Relaxed point defects in InGaAs2 (R3m)

Each is one defect in a periodic cell, named by the atoms that it adds and removes. Nearby atoms may have rearranged, and its site needn't be the most stable one. Unless it was free, the lattice is the bulk crystal's, which may come from another functional.

One As vacancy (As23Ga12In12, charge -3), relaxed in r2SCAN+rVV10:
47
Lattice="-8.2932 2.394 -6.7947 -2.0733 -8.3791 -6.7947 -10.3665 1.197 6.7947" pbc="T T T"
In -10.365 -5.981 -11.704
Ga -10.321 -3.602 -10.492
As -10.362 -3.595 -7.961
As -14.515 -3.613 -7.826
As -6.213 -3.587 -7.803
As -3.765 -7.453 -7.596
As -8.339 0.467 -7.601
In -10.258 -1.174 -6.962
In -4.172 -4.955 -6.915
In -12.401 -4.807 -6.877
In -8.33 -4.81 -6.888
In -16.658 -4.726 -6.844
As -4.156 -4.767 -4.26
As -10.433 -1.286 -4.287
As -6.207 -1.217 -4.265
As -12.555 2.384 -4.288
As -12.415 -4.865 -4.197
As -16.446 -4.814 -4.183
As -8.305 -4.795 -4.209
As -14.513 -1.197 -4.216
As -18.611 -1.066 -4.185
Ga -10.381 1.192 -3.766
Ga -6.205 1.24 -3.704
Ga -6.201 -5.997 -3.493
Ga -12.446 -2.463 -3.459
Ga -16.597 -2.4 -3.455
Ga -8.295 -2.37 -3.495
Ga -4.178 -2.413 -3.503
Ga -14.58 1.226 -3.462
Ga -14.431 -6.043 -3.285
Ga -10.34 -5.971 -3.261
As -10.335 1.218 -1.198
As -6.223 1.204 -1.171
As -12.447 -2.428 -1.004
As -8.316 -2.384 -1.032
As -4.133 -2.382 -1.045
As -14.549 1.211 -1.006
As -10.66 -6.156 -0.786
In -4.074 0.088 -0.167
In -10.351 -3.686 -0.051
In -6.214 -3.585 -0.079
In -12.405 0.023 -0.125
In -8.291 0.044 -0.086
In -16.746 0.062 -0.125
As -12.437 0 2.563
As -8.351 0.061 2.593
Ga -10.375 -1.102 3.505

One As vacancy (As23Ga12In12, charge +1), relaxed in r2SCAN+rVV10:
47
Lattice="-8.2932 2.394 -6.7947 -2.0733 -8.3791 -6.7947 -10.3665 1.197 6.7947" pbc="T T T"
As -10.328 -5.96 -10.997
Ga -10.388 -3.585 -10.198
As -3.953 -7.193 -7.796
As -14.703 -3.554 -7.757
As -6.3 -3.639 -7.76
As -10.44 -3.491 -7.754
As -8.206 0.183 -7.798
In -8.428 -4.868 -6.879
In -12.552 -4.745 -6.847
In -16.955 -4.617 -6.834
In -14.466 -1.168 -6.763
In -10.283 -1.07 -6.787
As -16.636 -4.786 -4.173
As -12.472 -4.753 -4.181
As -8.296 -4.789 -4.205
As -4.172 -4.792 -4.2
As -18.68 -1.239 -4.188
As -10.358 -1.173 -4.163
As -6.241 -1.212 -4.198
As -12.417 2.393 -4.161
As -14.521 -1.201 -4.123
Ga -10.378 -5.99 -3.802
Ga -14.519 -6.003 -3.454
Ga -4.164 -2.4 -3.453
Ga -6.22 -5.986 -3.42
Ga -16.617 -2.406 -3.4
Ga -12.422 -2.363 -3.378
Ga -8.296 -2.393 -3.416
Ga -14.481 1.2 -3.382
Ga -10.328 1.221 -3.443
Ga -6.234 1.177 -3.398
As -8.366 -2.593 -0.962
As -4.117 -2.375 -1.003
As -6.182 1.077 -0.955
As -10.307 1.233 -0.994
As -14.532 1.279 -0.95
As -12.356 -2.457 -0.948
In -11.993 -6.917 -0.067
In -10.399 -4.055 -0.059
In -14.531 -3.575 -0.062
In -8.322 -0.133 -0.052
In -16.599 -0.029 -0.056
In -12.405 0.017 -0.048
In -4.003 0.012 0.009
As -12.456 -0.009 2.582
As -8.282 -0.041 2.613
Ga -10.384 -1.195 3.338

One As vacancy (As23Ga12In12, charge -1), relaxed in r2SCAN+rVV10:
47
Lattice="-8.2932 2.394 -6.7947 -2.0733 -8.3791 -6.7947 -10.3665 1.197 6.7947" pbc="T T T"
As -10.335 -5.932 -10.984
Ga -10.338 -3.566 -10.146
As -4.095 -7.146 -7.831
As -6.337 -3.634 -7.817
As -14.597 -3.702 -7.74
As -10.392 -3.444 -7.693
As -8.191 0.39 -7.703
In -17.126 -4.598 -7.396
In -8.41 -4.902 -6.844
In -14.531 -1.277 -6.843
In -10.242 -0.994 -6.779
In -12.423 -4.757 -6.687
As -16.684 -4.764 -4.471
As -8.247 -4.848 -4.185
As -4.116 -4.789 -4.207
As -14.516 -1.278 -4.201
As -6.246 -1.237 -4.211
As -12.426 2.363 -4.166
As -10.346 -1.183 -4.149
As -18.687 -1.136 -4.139
As -12.292 -4.874 -4.013
Ga -14.552 -5.915 -3.509
Ga -16.648 -2.451 -3.488
Ga -4.141 -2.384 -3.452
Ga -6.199 1.19 -3.492
Ga -6.143 -5.996 -3.398
Ga -8.294 -2.457 -3.403
Ga -12.424 -2.427 -3.4
Ga -14.489 1.089 -3.404
Ga -10.324 1.225 -3.424
Ga -10.118 -6.195 -3.192
As -8.471 -2.68 -0.956
As -4.147 -2.411 -0.994
As -12.446 -2.322 -0.963
As -6.205 1.069 -1.022
As -14.516 1.209 -0.972
As -10.274 1.253 -0.967
In -14.572 -3.531 -0.072
In -8.316 -0.209 -0.087
In -16.641 -0.008 -0.093
In -12.047 -6.58 -0.042
In -10.662 -3.995 0.004
In -4.071 -0.006 -0.004
In -12.396 0.081 -0.014
As -8.243 -0.094 2.567
As -12.432 0.031 2.615
Ga -10.341 -1.138 3.446

One As vacancy (As23Ga12In12, charge -2, atomic moments summing to 0.6 μB), relaxed in r2SCAN+rVV10:
47
Lattice="-8.2932 2.394 -6.7947 -2.0733 -8.3791 -6.7947 -10.3665 1.197 6.7947" pbc="T T T"
As -10.319 -5.944 -10.957
Ga -10.331 -3.556 -10.173
As -3.975 -7.203 -7.765
As -14.696 -3.701 -7.762
As -6.323 -3.64 -7.826
As -10.421 -3.459 -7.722
As -8.205 0.326 -7.717
In -17.208 -4.676 -7.266
In -8.415 -4.884 -6.859
In -10.264 -1.023 -6.795
In -12.506 -4.73 -6.732
As -16.615 -4.798 -4.38
As -8.267 -4.824 -4.214
As -4.126 -4.788 -4.208
As -14.525 -1.256 -4.222
As -18.679 -1.152 -4.213
As -10.35 -1.18 -4.161
As -6.231 -1.212 -4.214
As -12.421 2.372 -4.17
As -12.335 -4.836 -4.079
Ga -16.643 -2.448 -3.492
Ga -4.132 -2.381 -3.459
Ga -6.183 -5.975 -3.415
Ga -14.519 -5.914 -3.435
Ga -12.446 -2.411 -3.415
Ga -8.277 -2.443 -3.428
Ga -14.515 1.117 -3.433
Ga -10.326 1.221 -3.413
Ga -6.17 1.203 -3.446
Ga -10.173 -6.066 -3.053
As -8.478 -2.632 -0.981
As -4.164 -2.409 -0.999
As -12.46 -2.314 -0.975
As -6.184 1.065 -0.988
As -14.5 1.187 -0.996
As -10.277 1.252 -0.961
In -10.662 -4.037 -0.132
In -6.27 -3.668 -0.068
In -14.56 -3.565 -0.08
In -16.624 -0.018 -0.097
In -11.886 -6.684 -0.001
In -8.31 -0.191 -0.042
In -4.025 0 -0.007
In -12.396 0.074 -0.01
As -12.42 0.032 2.622
As -8.259 -0.018 2.597
Ga -10.324 -1.168 3.419

One Ga vacancy (As24Ga11In12, charge -3), loosely relaxed in r2SCAN+rVV10:
47
Lattice="-8.2932 2.394 -6.7947 -2.0733 -8.3791 -6.7947 -10.3665 1.197 6.7947" pbc="T T T"
As -10.378 -5.996 -10.998
Ga -10.346 -3.607 -10.197
As -4.132 -7.209 -7.799
As -14.51 -3.619 -7.793
As -10.37 -3.632 -7.753
As -6.218 -3.595 -7.785
As -8.306 0.019 -7.796
In -16.72 -4.69 -6.86
In -10.358 -1.214 -6.812
In -12.479 -4.799 -6.701
In -8.269 -4.778 -6.692
As -16.597 -4.785 -4.199
As -4.113 -4.793 -4.192
As -18.662 -1.212 -4.2
As -14.505 -1.194 -4.185
As -10.367 -1.239 -4.178
As -6.204 -1.171 -4.191
As -12.467 2.404 -4.176
As -12.303 -4.922 -4.096
As -8.387 -4.849 -4.087
Ga -14.466 -5.932 -3.48
Ga -6.245 -5.912 -3.464
Ga -12.468 -2.512 -3.476
Ga -8.237 -2.463 -3.462
Ga -14.625 1.23 -3.473
Ga -16.579 -2.391 -3.442
Ga -4.125 -2.385 -3.444
Ga -10.396 1.171 -3.442
Ga -6.218 1.218 -3.404
As -10.368 -5.991 -1.375
As -12.399 -2.409 -1.006
As -8.313 -2.39 -0.997
As -4.149 -2.399 -0.992
As -14.503 1.237 -1.005
As -10.345 1.201 -0.996
As -6.249 1.208 -0.959
In -12.301 -7.107 -0.068
In -10.352 -3.762 -0.066
In -14.485 -3.601 -0.047
In -6.247 -3.613 -0.032
In -16.577 0.021 -0.046
In -12.443 -0.004 -0.046
In -4.151 0.009 -0.017
In -8.312 -0.04 0.091
As -12.433 0.003 2.598
As -8.339 0.177 2.695
Ga -10.296 -1.187 3.316

One In vacancy (As24Ga12In11, charge -3), relaxed in r2SCAN+rVV10:
47
Lattice="-8.2932 2.394 -6.7947 -2.0733 -8.3791 -6.7947 -10.3665 1.197 6.7947" pbc="T T T"
As -10.363 -5.982 -11.233
Ga -10.351 -3.712 -10.231
As -14.532 -3.621 -7.79
As -6.186 -3.575 -7.759
As -10.36 -3.53 -7.774
As -3.74 -7.465 -7.695
As -8.331 0.491 -7.697
In -16.717 -4.718 -6.86
In -10.238 -1.075 -6.898
In -12.426 -4.772 -6.794
In -8.294 -4.788 -6.835
As -16.591 -4.808 -4.185
As -12.435 -4.81 -4.167
As -8.286 -4.781 -4.183
As -4.118 -4.819 -4.231
As -18.676 -1.199 -4.186
As -14.517 -1.201 -4.182
As -10.366 -1.159 -4.214
As -6.232 -1.155 -4.231
As -12.406 2.379 -4.212
Ga -6.191 -5.986 -3.453
Ga -8.282 -2.361 -3.453
Ga -4.172 -2.408 -3.475
Ga -16.612 -2.414 -3.414
Ga -12.415 -2.4 -3.434
Ga -14.5 1.22 -3.432
Ga -10.245 1.268 -3.436
Ga -6.317 1.274 -3.434
Ga -14.524 -6.005 -3.3
Ga -10.332 -5.97 -3.287
As -12.438 -2.424 -0.986
As -8.329 -2.399 -0.996
As -4.158 -2.401 -1.016
As -14.536 1.208 -0.985
As -10.361 1.198 -0.973
As -6.163 1.173 -0.977
As -10.689 -6.178 -0.889
In -14.511 -3.799 -0.122
In -10.369 -3.747 -0.067
In -3.977 0.049 -0.101
In -16.764 0.101 -0.123
In -6.234 -3.6 -0.039
In -12.463 -0.017 -0.03
In -8.27 0 0
As -12.45 -0.012 2.597
As -8.307 0.009 2.627
Ga -10.385 -1.207 3.494

One interstitial As atom (As25Ga12In12, charge +1), loosely relaxed in r2SCAN+rVV10:
49
Lattice="-8.2932 2.394 -6.7947 -2.0733 -8.3791 -6.7947 -10.3665 1.197 6.7947" pbc="T T T"
Ga -11.107 -3.966 -10.489
As -8.858 -3.78 -9.91
As -4.14 -7.156 -7.81
As -14.497 -3.556 -7.756
As -10.276 -3.529 -7.83
As -6.227 -3.527 -7.763
As -8.225 0.034 -7.735
In -12.439 -4.837 -6.902
In -2.114 -8.362 -6.788
In -16.571 -4.754 -6.779
In -14.472 -1.171 -6.778
In -10.329 -1.132 -6.815
In -8.27 -4.76 -6.674
As -12.452 -4.819 -4.23
As -16.57 -4.692 -4.158
As -4.433 -4.7 -4.224
As -10.342 -1.348 -4.189
As -14.266 -1.136 -4.161
As -18.091 -0.78 -4.211
As -8.543 2.071 -4.195
As -12.45 2.414 -4.168
As -8.348 -4.706 -4.072
As -6.166 -1.098 -4.139
Ga -14.537 -5.967 -3.459
Ga -6.367 -5.988 -3.379
Ga -12.354 -2.494 -3.389
Ga -16.251 -2.293 -3.394
Ga -8.191 -2.309 -3.375
Ga -4.119 -2.332 -3.369
Ga -10.549 0.958 -3.4
Ga -14.48 1.253 -3.394
Ga -6.235 1.333 -3.379
Ga -10.39 -5.879 -3.327
As -4.12 -2.359 -0.955
As -10.358 1.126 -0.981
As -14.468 1.242 -0.964
As -10.383 -5.938 -0.876
As -12.428 -2.404 -0.943
As -8.236 -2.342 -0.948
As -6.206 1.272 -0.946
In -14.549 -3.575 -0.053
In -10.324 -3.525 0.027
In -16.512 0.04 0.032
In -12.441 -0.006 0.023
In -8.248 0.04 0.035
In -4.136 0.044 -0.011
As -12.427 0.007 2.644
As -8.199 0.156 2.662
Ga -10.263 -0.924 3.458

One interstitial As atom (As25Ga12In12, charge +3), relaxed in r2SCAN+rVV10:
49
Lattice="-8.2932 2.394 -6.7947 -2.0733 -8.3791 -6.7947 -10.3665 1.197 6.7947" pbc="T T T"
As -10.38 -6.056 -10.943
Ga -10.399 -3.605 -10.316
As -10.488 -3.663 -7.868
As -6.473 -3.434 -7.877
As -8.287 -0.302 -7.877
As -4.068 -7.134 -7.78
As -14.605 -3.518 -7.773
In -12.575 -4.87 -6.913
In -8.429 -4.753 -6.783
In -4.576 -4.613 -6.757
In -10.409 -1.335 -6.782
In -14.374 -1.161 -6.751
In -8.365 1.931 -6.758
In -16.594 -4.763 -6.705
As -12.458 -4.798 -4.279
As -8.339 -4.774 -4.167
As -18.657 -1.196 -4.245
As -10.383 -1.238 -4.165
As -6.195 -1.178 -4.163
As -16.585 -4.78 -4.106
As -4.216 -4.753 -4.148
As -14.488 -1.175 -4.138
As -12.421 2.411 -4.092
Ga -14.466 -5.954 -3.476
Ga -10.425 -5.957 -3.479
Ga -12.447 -2.459 -3.474
Ga -16.573 -2.363 -3.501
Ga -8.272 -2.376 -3.498
Ga -6.279 -5.958 -3.404
Ga -4.146 -2.367 -3.388
Ga -10.381 1.137 -3.404
Ga -14.49 1.216 -3.405
Ga -6.204 1.193 -3.389
As -8.019 -2.241 -1.082
As -10.465 -5.953 -0.986
As -12.453 -2.502 -0.982
As -4.041 -2.334 -0.963
As -10.347 1.077 -0.98
As -14.437 1.239 -0.97
As -6.119 1.259 -0.963
In -9.984 -3.376 -0.043
In -16.47 0.069 0.044
In -8.192 0.094 0.041
As -12.447 -4.8 0.135
In -12.421 -0.024 0.089
In -4.131 0.012 0.115
As -12.434 0.004 2.688
As -8.269 0.011 2.655
Ga -10.339 -1.202 3.294

One interstitial As atom (As25Ga12In12, charge -1), loosely relaxed in r2SCAN+rVV10:
49
Lattice="-8.2932 2.394 -6.7947 -2.0733 -8.3791 -6.7947 -10.3665 1.197 6.7947" pbc="T T T"
As -10.297 -5.889 -10.942
Ga -10.094 -3.459 -10.193
As -4.113 -7.204 -7.908
As -6.224 -3.558 -7.768
As -10.366 -3.547 -7.795
As -8.241 0.046 -7.78
As -14.581 -3.556 -7.732
In -12.463 -4.776 -6.906
In -4.222 -4.856 -6.847
In -16.625 -4.784 -6.765
In -8.306 -4.764 -6.804
In -10.326 -1.15 -6.848
As -4.524 -6.097 -4.474
As -3.105 -4.053 -4.452
As -12.399 -4.68 -4.271
As -16.57 -4.792 -4.151
As -8.425 -4.723 -4.174
As -18.374 -1.15 -4.173
As -14.404 -1.238 -4.178
As -10.241 -1.084 -4.222
As -6.161 -1.188 -4.14
As -12.566 2.271 -4.088
Ga -14.405 -5.88 -3.518
Ga -12.252 -2.305 -3.471
Ga -10.438 -5.93 -3.415
Ga -16.419 -2.415 -3.416
Ga -8.241 -2.334 -3.412
Ga -14.575 1.094 -3.386
Ga -6.197 1.22 -3.41
Ga -10.341 1.309 -3.424
Ga -6.558 -6.05 -3.336
Ga -4.009 -2.155 -3.304
As -12.446 -2.436 -1.066
As -10.369 -5.945 -0.978
As -8.291 -2.343 -0.979
As -10.354 1.186 -0.993
As -6.167 1.218 -0.963
As -4.137 -2.312 -0.902
As -14.491 1.194 -0.95
In -12.442 -7.13 0.009
In -10.363 -3.545 0.005
In -6.227 -3.548 -0.006
In -12.424 -0.073 -0.026
In -16.562 0.018 0.031
In -8.252 0.053 0.002
In -4.085 0.088 0.094
As -8.247 0.056 2.629
As -12.29 0.153 2.592
Ga -10.277 -1.129 3.367

One interstitial As atom (As25Ga12In12, charge -3), relaxed in r2SCAN+rVV10:
49
Lattice="-8.2932 2.394 -6.7947 -2.0733 -8.3791 -6.7947 -10.3665 1.197 6.7947" pbc="T T T"
As -10.438 -6.003 -10.937
Ga -10.976 -3.745 -10.092
As -8.252 0.03 -7.787
As -4.193 -7.023 -7.672
As -14.648 -3.691 -7.672
As -6.082 -3.668 -7.651
As -10.404 -3.63 -7.724
In -10.367 -1.171 -6.899
In -2.168 -8.355 -6.779
In -8.265 -4.783 -6.782
In -6.225 -1.226 -6.785
In -16.722 -4.838 -6.697
In -12.488 -4.802 -6.735
In -3.958 -4.728 -6.37
As -14.545 -1.276 -4.255
As -10.283 -1.208 -4.26
As -18.013 -0.773 -4.307
As -6.07 -1.245 -4.177
As -12.499 2.196 -4.185
As -16.685 -4.792 -4.081
As -8.402 -4.742 -4.134
As -12.493 -4.645 -4.122
As -4.821 -5.026 -3.894
Ga -3.801 -2.603 -3.658
Ga -8.169 -2.307 -3.506
Ga -12.379 -2.223 -3.488
Ga -10.449 -5.823 -3.37
Ga -14.531 1.06 -3.434
Ga -10.355 1.121 -3.434
Ga -6.279 1.134 -3.404
Ga -6.651 -6.324 -3.296
Ga -14.498 -5.813 -3.329
Ga -16.506 -2.439 -3.288
As -4.116 -2.406 -1.133
As -12.459 -2.325 -1.064
As -8.24 -2.327 -1.081
As -14.51 1.167 -0.972
As -10.384 1.197 -0.978
As -6.225 1.198 -0.966
As -10.434 -5.924 -0.912
In -6.204 -3.601 -0.127
In -10.333 -3.462 -0.078
In -4.139 -0.05 -0.042
In -8.296 0.025 0.016
In -12.427 0.004 0.099
As -12.187 -3.06 2.368
As -8.078 0.212 2.627
As -12.231 0.254 2.718
Ga -10.115 -0.863 3.385

One interstitial As atom (As25Ga12In12, charge +2, atomic moments summing to 0.6 μB), loosely relaxed in r2SCAN+rVV10:
49
Lattice="-8.2932 2.394 -6.7947 -2.0733 -8.3791 -6.7947 -10.3665 1.197 6.7947" pbc="T T T"
As -10.378 -6.066 -10.938
Ga -10.39 -3.601 -10.408
As -10.482 -3.657 -7.915
As -6.443 -3.47 -7.857
As -8.3 -0.259 -7.858
As -4.135 -7.173 -7.79
As -14.58 -3.536 -7.753
In -12.533 -4.851 -6.875
In -8.438 -4.739 -6.786
In -10.4 -1.345 -6.786
In -16.58 -4.78 -6.713
In -4.527 -4.612 -6.736
In -14.381 -1.179 -6.748
In -8.337 1.979 -6.749
As -18.641 -1.186 -4.256
As -12.45 -4.793 -4.229
As -8.325 -4.769 -4.168
As -10.369 -1.234 -4.168
As -6.193 -1.176 -4.165
As -16.59 -4.785 -4.114
As -4.224 -4.747 -4.133
As -14.496 -1.181 -4.137
As -12.424 2.408 -4.086
Ga -14.487 -5.966 -3.458
Ga -10.395 -5.964 -3.452
Ga -16.583 -2.366 -3.484
Ga -12.44 -2.43 -3.451
Ga -8.264 -2.375 -3.471
Ga -6.271 -5.959 -3.386
Ga -4.149 -2.371 -3.37
Ga -10.375 1.142 -3.391
Ga -14.495 1.209 -3.398
Ga -6.209 1.193 -3.375
As -8.027 -2.25 -1.054
As -10.387 -5.971 -0.993
As -12.427 -2.42 -0.992
As -10.352 1.1 -0.963
As -14.468 1.223 -0.967
As -4.05 -2.354 -0.945
As -6.15 1.265 -0.948
As -12.482 -4.806 -0.118
In -10.017 -3.396 -0.058
In -16.498 0.051 0.036
In -8.212 0.09 0.047
In -12.435 0.001 0.083
In -4.172 -0.003 0.116
As -12.44 -0.001 2.681
As -8.273 0.008 2.658
Ga -10.342 -1.208 3.31

One interstitial As atom (As25Ga12In12, charge -2, atomic moments summing to 0.6 μB), loosely relaxed in r2SCAN+rVV10:
49
Lattice="-8.2932 2.394 -6.7947 -2.0733 -8.3791 -6.7947 -10.3665 1.197 6.7947" pbc="T T T"
As -10.442 -6.073 -10.931
Ga -10.936 -3.828 -10.057
As -8.256 0.019 -7.791
As -4.182 -7.101 -7.705
As -14.62 -3.654 -7.706
As -6.106 -3.654 -7.669
As -10.416 -3.643 -7.698
In -10.351 -1.188 -6.864
In -8.269 -4.792 -6.798
In -6.221 -1.221 -6.783
In -16.688 -4.81 -6.717
In -12.502 -4.804 -6.72
In -3.977 -4.801 -6.487
As -18.003 -0.734 -4.355
As -8.425 -4.71 -4.155
As -14.525 -1.208 -4.223
As -10.298 -1.217 -4.233
As -6.025 -1.246 -4.175
As -12.49 2.266 -4.171
As -16.679 -4.758 -4.102
As -12.524 -4.672 -4.113
As -4.717 -4.981 -3.961
Ga -3.785 -2.635 -3.492
Ga -12.403 -2.253 -3.473
Ga -8.143 -2.295 -3.508
Ga -14.542 -5.849 -3.358
Ga -10.459 -5.812 -3.364
Ga -14.531 1.139 -3.42
Ga -10.386 1.11 -3.42
Ga -6.246 1.133 -3.408
Ga -6.642 -6.207 -3.335
Ga -16.514 -2.4 -3.304
As -8.233 -2.312 -1.088
As -4.123 -2.42 -1.04
As -12.463 -2.327 -1.048
As -14.524 1.194 -0.973
As -10.385 1.203 -0.973
As -6.22 1.192 -0.97
As -10.427 -5.928 -0.914
In -6.236 -3.596 -0.078
In -10.326 -3.469 -0.116
In -8.298 0.034 0.017
In -4.149 -0.038 -0.016
In -0.068 0.007 0.028
In -12.441 0.022 0.056
As -12.148 -3.189 2.366
As -8.124 0.238 2.63
As -12.305 0.199 2.681
Ga -10.151 -0.874 3.379

One interstitial Ga atom (As24Ga13In12, charge +3), relaxed in r2SCAN+rVV10:
49
Lattice="-8.2932 2.394 -6.7947 -2.0733 -8.3791 -6.7947 -10.3665 1.197 6.7947" pbc="T T T"
As -10.364 -6.07 -10.981
Ga -10.458 -3.676 -10.327
Ga -8.336 -2.442 -8.493
As -4.17 -7.229 -7.823
As -14.471 -3.58 -7.81
As -10.383 -3.635 -7.82
As -6.228 -3.621 -7.821
As -8.312 -0.036 -7.821
In -8.303 -4.98 -6.753
In -4.081 -4.88 -6.779
In -16.515 -4.8 -6.822
In -10.53 -1.162 -6.754
In -12.545 -4.882 -6.738
As -16.569 -4.851 -4.209
As -8.295 -4.818 -4.155
As -4.193 -4.789 -4.187
As -18.661 -1.227 -4.223
As -14.489 -1.202 -4.216
As -10.37 -1.229 -4.158
As -6.235 -1.232 -4.179
As -12.439 2.365 -4.184
As -12.418 -4.806 -4.15
Ga -14.487 -6 -3.46
Ga -16.488 -2.473 -3.53
Ga -12.444 -2.409 -3.451
Ga -8.298 -2.425 -3.45
Ga -4.141 -2.393 -3.47
Ga -14.501 1.174 -3.455
Ga -6.19 1.159 -3.46
Ga -10.353 -6.027 -3.449
Ga -6.225 -6.032 -3.443
Ga -10.385 1.171 -3.445
As -10.338 -6.09 -1.007
As -12.501 -2.363 -1.009
As -8.318 -2.434 -1.012
As -4.213 -2.379 -1.046
As -6.211 1.095 -1.037
As -14.457 1.207 -1.035
As -10.314 1.179 -1.018
In -10.429 -3.65 -0.218
In -12.453 -7.121 0.015
In -6.248 -3.603 -0.033
In -8.291 -0.057 -0.029
In -16.465 0.048 0.025
In -12.399 0.022 -0.033
In -4.146 -0.031 0.008
As -12.463 0.003 2.579
As -8.26 -0.023 2.582
Ga -10.365 -1.116 3.264

One interstitial In atom (As24Ga12In13, charge +3), loosely relaxed in r2SCAN+rVV10:
49
Lattice="-8.2932 2.394 -6.7947 -2.0733 -8.3791 -6.7947 -10.3665 1.197 6.7947" pbc="T T T"
As -10.37 -6.037 -10.923
Ga -10.472 -3.653 -10.252
In -8.283 -2.384 -8.468
As -4.181 -7.2 -7.779
As -6.133 -3.671 -7.76
As -14.492 -3.566 -7.779
As -8.316 0.118 -7.756
As -10.435 -3.636 -7.727
In -16.536 -4.786 -6.795
In -8.291 -4.965 -6.714
In -12.586 -4.871 -6.689
In -10.517 -1.113 -6.71
As -18.682 -1.208 -4.292
As -16.578 -4.838 -4.183
As -14.499 -1.176 -4.191
As -6.237 -1.208 -4.153
As -12.431 -4.779 -4.108
As -8.301 -4.799 -4.121
As -4.193 -4.768 -4.13
As -10.378 -1.2 -4.119
As -12.446 2.387 -4.149
Ga -16.486 -2.465 -3.508
Ga -14.492 -5.968 -3.416
Ga -10.365 -6.005 -3.426
Ga -6.235 -6.011 -3.41
Ga -12.458 -2.378 -3.423
Ga -8.299 -2.4 -3.433
Ga -4.149 -2.368 -3.429
Ga -14.512 1.2 -3.433
Ga -10.393 1.195 -3.406
Ga -6.197 1.178 -3.424
As -10.333 -6.044 -0.989
As -8.269 -2.383 -1.005
As -4.208 -2.355 -1.008
As -12.472 -2.336 -0.987
As -6.212 1.117 -1.003
As -14.458 1.226 -1.015
As -10.331 1.202 -0.981
In -10.373 -3.596 -0.253
In -6.236 -3.591 -0.005
In -12.41 0.041 0.002
In -8.299 -0.018 -0.003
In -4.154 -0.01 0.048
In -12.441 -7.006 0.089
In -14.364 -3.676 0.087
In -16.456 0.074 0.059
As -12.48 0.038 2.612
As -8.271 0.003 2.605
Ga -10.382 -1.07 3.289

In in place of one As atom (As23Ga12In13, charge -1, atomic moments summing to 0.6 μB), relaxed in r2SCAN+rVV10:
48
Lattice="-8.2932 2.394 -6.7947 -2.0733 -8.3791 -6.7947 -10.3665 1.197 6.7947" pbc="T T T"
In -10.387 -5.997 -10.937
Ga -10.321 -3.53 -10.274
As -4.168 -7.177 -7.815
As -14.503 -3.586 -7.788
As -10.352 -3.553 -7.8
As -6.211 -3.59 -7.795
As -8.298 -0.027 -7.82
In -12.413 -4.795 -6.856
In -16.579 -4.787 -6.819
In -8.3 -4.791 -6.839
In -4.154 -4.799 -6.79
In -10.37 -1.195 -6.774
In -6.233 -1.203 -6.794
As -16.509 -4.787 -4.193
As -12.421 -4.827 -4.211
As -8.252 -4.765 -4.198
As -4.136 -4.774 -4.166
As -14.509 -1.196 -4.184
As -6.203 -1.193 -4.169
As -18.623 -1.131 -4.19
As -10.426 -1.261 -4.15
As -12.524 2.372 -4.148
Ga -14.479 -5.999 -3.465
Ga -10.317 -5.954 -3.466
Ga -10.457 1.142 -3.492
Ga -6.139 1.208 -3.482
Ga -6.197 -5.992 -3.435
Ga -12.463 -2.455 -3.434
Ga -16.572 -2.384 -3.445
Ga -8.285 -2.371 -3.434
Ga -4.186 -2.415 -3.444
Ga -14.58 1.205 -3.439
As -10.343 -5.972 -1.022
As -12.45 -2.406 -0.989
As -8.285 -2.389 -0.993
As -4.132 -2.384 -0.991
As -14.531 1.194 -0.995
As -10.389 1.185 -1.013
As -6.181 1.192 -1.006
In -8.286 0.026 -0.063
In -10.363 -3.586 -0.021
In -6.207 -3.583 -0.022
In -12.449 -0.003 -0.021
In -4.148 -0.003 0.022
As -12.466 -0.014 2.614
As -8.318 0.041 2.581
Ga -10.36 -1.159 3.324
In -10.371 1.188 6.655
